Relaxed structures: P-62m TaN(10-10) on P63/mmc Al5C3N(0001)

2 cells of TaN(10-10) on 3 of Al5C3N(0001), with [1-213] along [1-100]; the film is strained by −1.0% and −4.0% in the plane and +2.3% along its normal. The learned potential PET-MAD placed the film on the substrate, for up to three pairs of terminations. DFT then relaxed up to 6 Å on each side of the interface, with the rest of the substrate held and the rest of the film rigid, and the same atoms of each slab alone.

The interface (30 Al, 18 C, 24 N and 18 Ta atoms), relaxed in r2SCAN+rVV10:
90
Lattice="0 5.7543 0 -4.9834 -2.8772 0 0 0 46.08" pbc="T T F"
N -3.32 -0.003 6.567
N -4.981 2.874 6.567
N -1.659 2.874 6.567
Al -4.982 0.956 6.706
Al -1.66 0.956 6.706
Al -3.321 3.833 6.706
Al -3.321 -0.004 8.597
Al -4.982 2.873 8.597
Al -1.66 2.873 8.597
C -4.981 0.955 8.918
C -1.659 0.955 8.918
C -3.32 3.832 8.918
Al -3.322 -1.918 10.829
Al -1.661 0.959 10.829
Al 0 3.836 10.829
C -3.322 0 11.819
C 0 0 11.819
C -1.661 2.877 11.819
Al -1.661 -0.959 12.811
Al -3.322 1.918 12.811
Al 0 1.918 12.811
C -1.661 -0.959 14.726
C -3.322 1.918 14.726
C 0 1.918 14.726
Al -3.322 0 15.018
Al 0 0 15.018
Al -1.661 2.877 15.018
Al -1.661 -0.959 17.009
N -3.322 0 17.009
N 0 0 17.009
Al -3.322 1.918 17.009
Al 0 1.918 17.009
N -1.661 2.877 17.009
Al -3.322 0 18.999
Al 0 0 18.999
Al -1.661 2.877 18.999
C -1.661 -0.959 19.291
C -3.322 1.918 19.291
C 0 1.918 19.291
Al -1.683 -0.895 21.211
Al -3.298 1.904 21.215
Al -0.011 1.917 21.193
C -3.327 0.019 22.198
C -0.02 0.024 22.204
C -1.681 2.879 22.199
Al -0.055 3.835 23.137
Al -3.334 -1.907 23.171
Al -1.537 1.066 23.291
C -0.011 3.802 25.032
C -3.344 -1.822 25.077
Al -3.269 0.124 25.157
C -1.516 1.042 25.278
Al -4.778 2.745 25.516
Al -1.687 3.159 25.737
Ta -4.07 -0.981 27.367
Ta -1.698 0.5 27.377
N -4.645 2.716 27.491
N -2.057 4.15 27.537
N -0.877 2.091 28.519
N -3.414 0.625 28.582
Ta -2.912 2.668 28.876
Ta -0.415 4.123 28.892
Ta -0.443 1.273 30.35
Ta -2.936 -0.171 30.379
N -4.428 2.424 30.38
N -1.931 3.852 30.375
Ta -2.931 2.706 31.9
Ta -0.439 4.142 31.905
N -3.412 0.661 32.181
N -0.916 2.093 32.169
N -4.657 2.813 33.151
N -2.165 4.252 33.151
Ta -4.179 -0.883 33.444
Ta -1.688 0.556 33.444
N -3.192 0.284 34.974
N -0.701 1.723 34.974
Ta -4.188 2.011 34.961
Ta -1.696 3.45 34.961
Ta -4.168 -0.901 36.492
Ta -1.677 0.537 36.492
N -4.641 2.794 36.757
N -2.15 4.233 36.757
N -3.384 0.618 37.833
N -0.892 2.057 37.833
Ta -2.944 2.733 38.082
Ta -0.452 4.171 38.082
N -4.495 2.537 39.467
N -2.004 3.976 39.467
Ta -2.932 -0.145 39.614
Ta -0.441 1.294 39.614

The strained slab of P-62m TaN(10-10) alone (18 N and 18 Ta atoms), relaxed in r2SCAN+rVV10:
36
Lattice="0 5.7543 0 -4.9834 -2.8772 0 0 0 25.6" pbc="T T F"
Ta -4.162 -0.954 6.699
Ta -1.671 0.485 6.699
N -4.689 2.832 6.844
N -2.197 4.27 6.844
N -3.462 0.708 7.765
N -0.97 2.147 7.765
Ta -2.971 2.733 8.135
Ta -0.48 4.172 8.135
Ta -2.989 -0.113 9.605
Ta -0.497 1.325 9.605
N -4.478 2.468 9.641
N -1.986 3.906 9.641
Ta -2.975 2.741 11.154
Ta -0.483 4.18 11.154
N -3.452 0.692 11.423
N -0.96 2.131 11.423
N -4.7 2.849 12.404
N -2.208 4.287 12.404
Ta -4.222 -0.848 12.698
Ta -1.73 0.591 12.698
N -3.235 0.32 14.227
N -0.743 1.758 14.227
Ta -4.23 2.047 14.214
Ta -1.738 3.485 14.214
Ta -4.211 -0.866 15.745
Ta -1.719 0.573 15.745
N -4.684 2.829 16.011
N -2.192 4.268 16.011
N -3.426 0.654 17.086
N -0.935 2.092 17.086
Ta -2.986 2.768 17.335
Ta -0.495 4.207 17.335
N -4.538 2.572 18.72
N -2.046 4.011 18.72
Ta -2.975 -0.109 18.868
Ta -0.483 1.329 18.868

The interface (30 Al, 18 C, 24 N and 18 Ta atoms), relaxed in r2SCAN+rVV10:
90
Lattice="0 5.7543 0 -4.9834 -2.8772 0 0 0 46.08" pbc="T T F"
N -3.32 -0.003 6.506
N -4.981 2.874 6.506
N -1.659 2.874 6.506
Al -4.982 0.956 6.645
Al -1.66 0.956 6.645
Al -3.321 3.833 6.645
Al -3.321 -0.004 8.536
Al -4.982 2.873 8.536
Al -1.66 2.873 8.536
C -4.981 0.955 8.856
C -1.659 0.955 8.856
C -3.32 3.832 8.856
Al -3.322 -1.918 10.768
Al -1.661 0.959 10.768
Al 0 3.836 10.768
C -3.322 0 11.758
C 0 0 11.758
C -1.661 2.877 11.758
Al -1.661 -0.959 12.749
Al -3.322 1.918 12.749
Al 0 1.918 12.749
C -1.661 -0.959 14.665
C -3.322 1.918 14.665
C 0 1.918 14.665
Al -3.322 0 14.957
Al 0 0 14.957
Al -1.661 2.877 14.957
Al -1.661 -0.959 16.947
N -3.322 0 16.947
N 0 0 16.947
Al -3.322 1.918 16.947
Al 0 1.918 16.947
N -1.661 2.877 16.947
Al -3.322 0 18.937
Al 0 0 18.937
Al -1.661 2.877 18.937
C -1.661 -0.959 19.229
C -3.322 1.918 19.229
C 0 1.918 19.229
Al -3.366 1.94 21.146
Al -1.676 4.753 21.141
Al -4.96 -0.963 21.15
C -3.36 -0.027 22.14
C -4.975 2.867 22.147
C -1.682 2.886 22.139
Al -1.706 0.934 23.037
Al -3.287 3.84 23.203
Al -0.028 3.82 23.176
C -1.72 0.854 24.894
C -0.053 3.81 25.117
C -3.28 3.778 25.203
Al -0.084 -0.004 25.296
Al -1.556 2.625 25.491
Al -3.335 0.05 25.562
Ta -3.213 3.579 27.337
N -3.875 -0.055 27.472
N -1.644 2.396 27.507
Ta -0.288 4.359 27.56
Ta -2.654 0.551 28.997
Ta -0.177 1.991 29.042
N -0.687 -0.149 29.194
N -3.147 -1.527 29.351
N -4.351 0.644 30.303
N -1.91 2.085 30.288
Ta -3.919 2.682 30.553
Ta -1.411 4.125 30.588
Ta -3.912 -0.182 32.094
Ta -1.421 1.267 32.091
N -2.92 3.833 32.092
N -0.424 5.288 32.086
Ta -3.913 2.692 33.606
Ta -1.421 4.131 33.606
N -4.389 0.632 33.9
N -1.897 2.071 33.9
N -3.144 -1.525 34.866
N -0.652 -0.087 34.866
Ta -2.665 0.525 35.166
Ta -0.173 1.964 35.166
N -4.161 0.24 36.707
N -1.669 1.679 36.707
Ta -2.674 3.421 36.667
Ta -0.182 4.859 36.667
Ta -2.629 0.469 38.223
Ta -0.138 1.907 38.223
N -3.102 -1.594 38.56
N -0.61 -0.156 38.56
N -4.317 0.517 39.553
N -1.825 1.956 39.553
Ta -3.799 2.489 39.571
Ta -1.307 3.928 39.571

The strained slab of P-62m TaN(10-10) alone (18 N and 18 Ta atoms), relaxed in r2SCAN+rVV10:
36
Lattice="0 5.7543 0 -4.9834 -2.8772 0 0 0 25.6" pbc="T T F"
Ta -2.761 3.314 6.803
Ta -0.269 4.753 6.803
N -4.296 0.216 6.875
N -1.805 1.654 6.875
Ta -2.792 0.484 8.272
Ta -0.3 1.923 8.272
N -3.24 -1.619 8.56
N -0.748 -0.18 8.56
N -4.496 0.559 9.609
N -2.004 1.997 9.609
Ta -4.016 2.605 9.865
Ta -1.524 4.044 9.865
Ta -4.028 -0.253 11.395
Ta -1.537 1.186 11.395
N -3.028 3.771 11.383
N -0.536 5.209 11.383
Ta -4.024 2.62 12.902
Ta -1.533 4.059 12.902
N -4.5 0.56 13.196
N -2.009 1.999 13.196
N -3.255 -1.597 14.162
N -0.763 -0.159 14.162
Ta -2.777 0.453 14.462
Ta -0.285 1.891 14.462
N -4.272 0.168 16.003
N -1.781 1.606 16.003
Ta -2.785 3.349 15.963
Ta -0.294 4.787 15.963
Ta -2.741 0.397 17.519
Ta -0.249 1.835 17.519
N -3.213 -1.667 17.856
N -0.722 -0.228 17.856
N -4.428 0.445 18.849
N -1.937 1.884 18.849
Ta -3.91 2.417 18.866
Ta -1.418 3.855 18.866

The interface (30 Al, 18 C, 24 N and 18 Ta atoms), relaxed in r2SCAN+rVV10:
90
Lattice="0 5.7543 0 -4.9834 -2.8772 0 0 0 48" pbc="T T F"
N -3.32 -0.003 7.251
N -4.981 2.874 7.251
N -1.659 2.874 7.251
Al -4.982 0.956 7.39
Al -1.66 0.956 7.39
Al -3.321 3.833 7.39
Al -3.321 -0.004 9.281
Al -4.982 2.873 9.281
Al -1.66 2.873 9.281
C -4.981 0.955 9.601
C -1.659 0.955 9.601
C -3.32 3.832 9.601
Al -3.322 -1.918 11.513
Al -1.661 0.959 11.513
Al 0 3.836 11.513
C -3.322 0 12.503
C 0 0 12.503
C -1.661 2.877 12.503
Al -1.661 -0.959 13.494
Al -3.322 1.918 13.494
Al 0 1.918 13.494
C -1.661 -0.959 15.41
C -3.322 1.918 15.41
C 0 1.918 15.41
Al -3.322 0 15.702
Al 0 0 15.702
Al -1.661 2.877 15.702
Al -1.661 -0.959 17.692
N -3.322 0 17.692
N 0 0 17.692
Al -3.322 1.918 17.692
Al 0 1.918 17.692
N -1.661 2.877 17.692
Al -3.322 0 19.682
Al 0 0 19.682
Al -1.661 2.877 19.682
C -1.661 -0.959 19.974
C -3.322 1.918 19.974
C 0 1.918 19.974
Al -1.682 -0.883 21.891
Al -3.259 1.909 21.895
Al -0.037 1.872 21.884
C -3.281 0.019 22.886
C -0.021 0.034 22.893
C -1.679 2.85 22.884
Al -0.015 3.818 23.744
Al -3.318 -1.894 23.871
Al -1.606 1.007 24.04
C -0.032 3.746 25.582
C -3.326 -1.915 25.775
Al -3.423 0.012 26.122
Al -4.791 2.654 26.143
C -1.579 0.923 26.187
Al -1.631 3.038 26.389
N -4.542 2.46 28.034
N -1.861 3.888 28.116
Ta -1.537 0.205 28.244
Ta -3.817 -1.414 28.379
N -2.973 -0.111 29.832
N -0.468 1.332 29.803
Ta -3.995 1.627 29.77
Ta -1.455 3.066 29.858
Ta -3.971 -1.253 31.348
Ta -1.476 0.187 31.346
N -4.446 2.441 31.607
N -1.955 3.897 31.647
N -3.201 0.294 32.613
N -0.71 1.735 32.609
Ta -2.722 2.34 32.888
Ta -0.225 3.78 32.89
Ta -2.726 -0.532 34.407
Ta -0.234 0.907 34.407
N -4.217 2.06 34.409
N -1.726 3.499 34.409
Ta -2.71 2.322 35.943
Ta -0.218 3.761 35.943
N -3.186 0.268 36.209
N -0.694 1.706 36.209
N -4.424 2.413 37.242
N -1.932 3.852 37.242
Ta -3.955 -1.277 37.461
Ta -1.463 0.162 37.461
N -2.982 -0.085 38.962
N -0.491 1.354 38.962
Ta -3.98 1.649 39.1
Ta -1.488 3.087 39.1
Ta -3.895 -1.376 40.395
Ta -1.403 0.063 40.395
N -4.498 2.546 40.819
N -2.006 3.984 40.819

The strained slab of P-62m TaN(10-10) alone (18 N and 18 Ta atoms), relaxed in r2SCAN+rVV10:
36
Lattice="0 5.7543 0 -4.9834 -2.8772 0 0 0 25.92" pbc="T T F"
N -4.594 2.747 6.459
N -2.102 4.185 6.459
Ta -3.93 -1.285 7.013
Ta -1.438 0.154 7.013
Ta -4.017 1.742 8.25
Ta -1.525 3.18 8.25
N -3.022 0.023 8.461
N -0.53 1.462 8.461
Ta -3.987 -1.183 9.925
Ta -1.496 0.256 9.925
N -4.445 2.489 10.122
N -1.953 3.927 10.122
N -3.22 0.364 11.174
N -0.728 1.803 11.174
Ta -2.737 2.408 11.434
Ta -0.245 3.846 11.434
Ta -2.743 -0.464 12.959
Ta -0.252 0.975 12.959
N -4.234 2.128 12.96
N -1.743 3.567 12.96
Ta -2.727 2.39 14.494
Ta -0.236 3.829 14.494
N -3.203 0.335 14.761
N -0.711 1.774 14.761
N -4.441 2.481 15.794
N -1.95 3.919 15.794
Ta -3.972 -1.209 16.012
Ta -1.48 0.23 16.012
N -3 -0.017 17.514
N -0.508 1.422 17.514
Ta -3.997 1.716 17.652
Ta -1.506 3.155 17.652
Ta -3.912 -1.308 18.947
Ta -1.42 0.131 18.947
N -4.515 2.614 19.371
N -2.023 4.052 19.371
